Relaxed structures: Fm-3m Xe(110) on Fm-3m CaSe(100)

2 cells of Xe(110) on 3 of CaSe(100), with [1-10] along [011]; the film is strained by +2.6% and −3.3% in the plane and −0.3% along its normal. The learned potential PET-MAD placed the film on the substrate, for up to three pairs of terminations. DFT then relaxed up to 6 Å on each side of the interface, with the rest of the substrate held and the rest of the film rigid, and the same atoms of each slab alone.

The interface (Ca21Se21Xe18), relaxed in r2SCAN+rVV10:
60
Lattice="4.1864 0 0 0 12.5591 0 0 0 51.84" pbc="T T F"
Se 2.094 2.092 6.553
Se 2.094 6.279 6.553
Se 2.094 10.465 6.553
Ca 0.001 -0.001 6.665
Ca 0.001 4.185 6.665
Ca 0.001 8.372 6.665
Ca 2.094 2.093 9.518
Ca 2.094 6.279 9.518
Ca 2.094 10.466 9.518
Se 4.185 -0.001 9.559
Se 4.185 4.186 9.559
Se 4.185 8.372 9.559
Ca 0 0 12.497
Se 2.093 2.093 12.497
Ca 0 4.186 12.497
Se 2.093 6.279 12.497
Ca 0 8.373 12.497
Se 2.093 10.466 12.497
Se 0 0 15.457
Ca 2.093 2.093 15.457
Se 0 4.186 15.457
Ca 2.093 6.279 15.457
Se 0 8.373 15.457
Ca 2.093 10.466 15.457
Ca 0 0 18.417
Se 2.093 2.093 18.417
Ca 0 4.186 18.417
Se 2.093 6.279 18.417
Ca 0 8.373 18.417
Se 2.093 10.466 18.417
Se 0.002 0.002 21.355
Ca 2.096 2.094 21.396
Se 0.002 4.186 21.366
Ca 2.095 6.278 21.397
Se 0.002 8.369 21.356
Ca 2.096 10.465 21.385
Ca 0.004 8.372 24.24
Ca 0.004 12.557 24.239
Ca 0.004 4.185 24.261
Se 2.097 10.465 24.35
Se 2.097 2.085 24.386
Se 2.097 6.285 24.388
Xe 0.051 4.159 27.753
Xe 0.02 10.431 27.965
Xe 2.149 1.053 29.927
Xe 2.145 7.255 29.934
Xe 0.084 4.147 32.137
Xe 0.114 10.432 32.173
Xe 2.221 1.006 34.301
Xe 2.221 7.286 34.301
Xe 0.128 4.146 36.459
Xe 0.128 10.425 36.459
Xe 2.221 1.006 38.616
Xe 2.221 7.286 38.616
Xe 0.123 4.145 40.816
Xe 0.123 10.425 40.816
Xe 2.207 1.007 43.004
Xe 2.207 7.287 43.004
Xe 0.116 4.146 45.236
Xe 0.116 10.425 45.236

The strained slab of Fm-3m Xe(110) alone (Xe18), relaxed in r2SCAN+rVV10:
18
Lattice="4.1864 0 0 0 12.5591 0 0 0 30.72" pbc="T T F"
Xe 0.134 4.133 6.586
Xe 0.135 10.424 6.58
Xe 2.22 0.998 8.819
Xe 2.227 7.279 8.812
Xe 0.139 4.142 11.005
Xe 0.136 10.42 11.002
Xe 2.241 0.999 13.206
Xe 2.241 7.279 13.206
Xe 0.148 4.139 15.363
Xe 0.148 10.419 15.363
Xe 2.241 0.999 17.521
Xe 2.241 7.279 17.521
Xe 0.143 4.138 19.72
Xe 0.143 10.418 19.72
Xe 2.227 1.001 21.908
Xe 2.227 7.28 21.908
Xe 0.137 4.139 24.14
Xe 0.137 10.419 24.14
